Relaxed surfaces of Ba2CaWO6 (Fm-3m)

Miller indices refer to the conventional cell with roughly a = 8.4 Å. A slab's termination, or an adsorbate's site, needn't be the most stable one. Unless it was free, the lattice is the bulk crystal's, which may come from another functional.

A (111) slab with H added as an adsorbate (8 Ba, 4 Ca, 1 H, 24 O and 4 W atoms, net moment 1 μB), relaxed in r2SCAN+U with the first 11 atoms held:
41
Lattice="5.9449 0 0 0 10.2968 0 0 0 25.5079" pbc="T T F"
Ca 5.867 0.014 6.911
O 4.002 0.581 7.747
O 1.329 1.233 7.909
O 3.271 3.234 7.916
Ba 5.923 3.662 8.034
O 0.184 8.521 7.997
O 1.31 6.007 8.108
O 4.511 6.266 8.075
Ba 2.947 8.387 8.187
W 2.947 1.74 8.911
W 5.937 6.871 9.074
O 4.476 2.249 10.021
O 2.78 0.146 10.105
O 1.742 2.665 10.125
O 5.823 5.299 10.22
O 4.617 7.799 10.237
Ba 2.959 5.186 10.262
O 1.357 7.643 10.281
Ba 0.02 10.255 10.45
Ca 5.932 3.371 11.476
Ca 2.957 8.626 11.565
Ba 3.029 1.728 12.591
Ba 5.9 6.804 12.647
O 4.252 4.309 12.661
O 4.699 9.426 12.844
O 5.828 1.576 12.949
O 1.473 4.36 12.909
O 2.775 6.79 12.864
O 1.525 9.777 12.977
W 2.973 5.081 13.94
W 0.02 10.217 14.089
Ba 5.89 3.511 14.879
O 4.312 5.903 14.91
O 0.235 8.588 14.929
O 3.067 3.357 15.004
Ba 3.086 8.319 14.957
O 4.358 0.442 15.112
H 0.882 6.469 15.311
O 1.05 0.947 15.353
O 1.511 5.734 15.369
Ca 2.912 1.618 16.139

A (111) slab with H added as an adsorbate (8 Ba, 4 Ca, 1 H, 24 O and 4 W atoms, net moment 0.5 μB), relaxed in r2SCAN+U with the first 11 atoms held:
41
Lattice="5.9449 0 0 0 10.2968 0 0 0 25.5079" pbc="T T F"
Ca 5.867 0.014 6.911
O 4.002 0.581 7.747
O 1.329 1.233 7.909
O 3.271 3.234 7.916
Ba 5.923 3.662 8.034
O 0.184 8.521 7.997
O 1.31 6.007 8.108
O 4.511 6.266 8.075
Ba 2.947 8.387 8.187
W 2.947 1.74 8.911
W 5.937 6.871 9.074
O 4.467 2.256 10.05
O 1.734 2.68 10.106
O 2.758 0.158 10.161
Ba 2.955 5.164 10.207
O 5.787 5.316 10.249
O 4.657 7.856 10.242
O 1.393 7.61 10.277
Ba 0.014 10.248 10.331
Ca 0.008 3.392 11.464
Ca 2.962 8.62 11.581
Ba 2.997 1.812 12.611
O 3.096 6.59 12.627
Ba 5.927 6.819 12.606
O 0.212 1.431 12.745
O 1.576 4.312 12.811
O 4.318 4.137 12.864
O 1.258 9.196 13.083
O 4.531 9.552 13.051
W 2.972 5.183 13.926
W 0.052 0.088 14.02
O 1.619 6.103 14.829
O 4.38 5.966 14.873
O 1.576 0.664 15.019
Ba 0.014 3.836 15.024
O 4.767 1.061 15.072
O 2.859 3.614 15.088
Ba 3.008 8.43 15.082
H 5.943 7.886 15.306
O 5.722 8.821 15.424
Ca 3.029 1.792 16.244

A (111) slab with H added as an adsorbate (8 Ba, 4 Ca, 1 H, 24 O and 4 W atoms, net moment 1 μB), relaxed in r2SCAN+U with the first 11 atoms held:
41
Lattice="5.9449 0 0 0 10.2968 0 0 0 25.5079" pbc="T T F"
Ca 5.867 0.014 6.911
O 4.002 0.581 7.747
O 1.329 1.233 7.909
O 3.271 3.234 7.916
Ba 5.923 3.662 8.034
O 0.184 8.521 7.997
O 1.31 6.007 8.108
O 4.511 6.266 8.075
Ba 2.947 8.387 8.187
W 2.947 1.74 8.911
W 5.937 6.871 9.074
O 2.761 0.156 10.125
O 4.448 2.284 10.062
O 1.72 2.684 10.101
Ba 2.969 5.135 10.112
O 5.769 5.308 10.227
O 1.418 7.55 10.305
O 4.668 7.838 10.257
Ba 0.017 10.295 10.416
Ca 5.93 3.389 11.465
Ca 2.971 8.641 11.559
Ba 2.94 1.685 12.622
O 1.673 4.488 12.644
Ba 5.924 6.919 12.623
O 4.53 9.784 12.79
O 0.215 1.646 12.904
O 4.391 4.343 12.91
O 1.307 9.428 12.921
O 3.25 6.796 12.983
W 2.883 5.135 13.88
W 5.892 0.003 14.069
O 1.565 5.993 14.85
Ba 5.886 3.535 14.967
O 2.823 3.559 14.975
O 5.629 8.717 14.962
O 1.447 0.618 15.142
O 4.619 1.035 15.058
Ba 2.772 8.424 15.078
O 4.336 5.779 15.317
H 5.033 6.448 15.304
Ca 2.933 1.758 16.259

A (111) slab with H added as an adsorbate (8 Ba, 4 Ca, 1 H, 24 O and 4 W atoms, net moment 1 μB), relaxed in r2SCAN+U with the first 11 atoms held:
41
Lattice="5.9449 0 0 0 10.2968 0 0 0 25.5079" pbc="T T F"
Ca 5.867 0.014 6.911
O 4.002 0.581 7.747
O 1.329 1.233 7.909
O 3.271 3.234 7.916
Ba 5.923 3.662 8.034
O 0.184 8.521 7.997
O 1.31 6.007 8.108
O 4.511 6.266 8.075
Ba 2.947 8.387 8.187
W 2.947 1.74 8.911
W 5.937 6.871 9.074
O 4.454 2.259 10.046
O 2.757 0.147 10.101
O 1.721 2.668 10.095
O 5.768 5.307 10.223
O 4.679 7.862 10.242
Ba 2.951 5.175 10.257
O 1.42 7.571 10.274
Ba 0.021 10.272 10.437
Ca 0.001 3.377 11.473
Ca 2.981 8.632 11.56
Ba 2.931 1.769 12.598
Ba 0.029 6.811 12.644
O 1.593 4.419 12.691
O 0.188 1.572 12.924
O 4.369 4.261 12.886
O 3.22 6.794 12.862
O 1.225 9.377 12.861
O 4.416 9.821 12.929
W 2.943 5.113 13.94
W 5.916 10.229 14.07
Ba 0.04 3.523 14.868
O 5.629 8.624 14.94
O 2.791 3.384 15.009
O 1.666 5.971 14.951
Ba 2.87 8.355 14.951
O 1.557 0.434 15.127
O 4.854 0.997 15.285
O 4.473 5.722 15.313
H 5.073 6.482 15.303
Ca 3.004 1.64 16.125

A (111) slab with H added as an adsorbate (8 Ba, 4 Ca, 1 H, 24 O and 4 W atoms, net moment 1 μB), relaxed in r2SCAN+U with the first 11 atoms held:
41
Lattice="5.9449 0 0 0 10.2968 0 0 0 25.5079" pbc="T T F"
Ca 5.867 0.014 6.911
O 4.002 0.581 7.747
O 1.329 1.233 7.909
O 3.271 3.234 7.916
Ba 5.923 3.662 8.034
O 0.184 8.521 7.997
O 1.31 6.007 8.108
O 4.511 6.266 8.075
Ba 2.947 8.387 8.187
W 2.947 1.74 8.911
W 5.937 6.871 9.074
O 4.473 2.266 10.012
O 2.784 0.16 10.139
O 1.731 2.663 10.102
O 5.819 5.318 10.241
O 4.624 7.825 10.223
Ba 2.965 5.167 10.26
O 1.366 7.65 10.273
Ba 5.934 10.248 10.45
Ca 0.005 3.371 11.461
Ca 2.976 8.632 11.575
Ba 2.981 1.77 12.617
Ba 0.002 6.842 12.641
O 2.892 6.643 12.69
O 5.794 1.55 12.842
O 1.654 4.194 12.835
O 4.346 4.307 12.757
O 4.625 9.293 12.977
O 1.427 9.562 13.078
W 3.008 5.189 13.939
W 5.937 0.042 14.089
Ba 0.043 3.648 14.84
O 4.381 6.087 14.826
O 1.606 5.878 14.925
Ba 3.005 8.445 15.007
O 3.186 3.597 15.094
O 4.443 0.576 15.182
O 1.247 1.142 15.211
H 0.007 7.808 15.375
O 0.31 8.721 15.464
Ca 2.979 1.775 16.169

A (111) slab (8 Ba, 4 Ca, 24 O and 4 W atoms), relaxed in r2SCAN+U with the first 11 atoms held:
40
Lattice="5.9449 0 0 0 10.2968 0 0 0 25.5079" pbc="T T F"
Ca 5.867 0.014 6.911
O 4.002 0.581 7.747
O 1.329 1.233 7.909
O 3.271 3.234 7.916
Ba 5.923 3.662 8.034
O 0.184 8.521 7.997
O 1.31 6.007 8.108
O 4.511 6.266 8.075
Ba 2.947 8.387 8.187
W 2.947 1.74 8.911
W 5.937 6.871 9.074
O 4.472 2.241 10.023
O 2.758 0.153 10.119
O 1.733 2.674 10.095
O 5.776 5.315 10.228
O 4.667 7.864 10.241
Ba 2.95 5.175 10.252
O 1.414 7.593 10.268
Ba 0.017 10.255 10.439
Ca 5.935 3.374 11.448
Ca 2.97 8.637 11.553
Ba 2.941 1.759 12.564
O 1.553 4.423 12.731
Ba 0.01 6.837 12.743
O 4.243 4.146 12.76
O 3.139 6.698 12.771
O 0.213 1.567 12.878
O 1.232 9.339 12.905
O 4.443 9.774 12.972
W 2.972 5.142 13.925
W 0.015 10.274 14.088
Ba 0.018 3.627 14.813
O 4.4 5.743 14.923
O 1.657 6.011 14.892
O 2.776 3.496 15.005
Ba 2.98 8.351 14.967
O 1.638 0.484 15.088
O 5.64 8.781 15.085
O 4.909 1.139 15.249
Ca 3.041 1.702 16.087
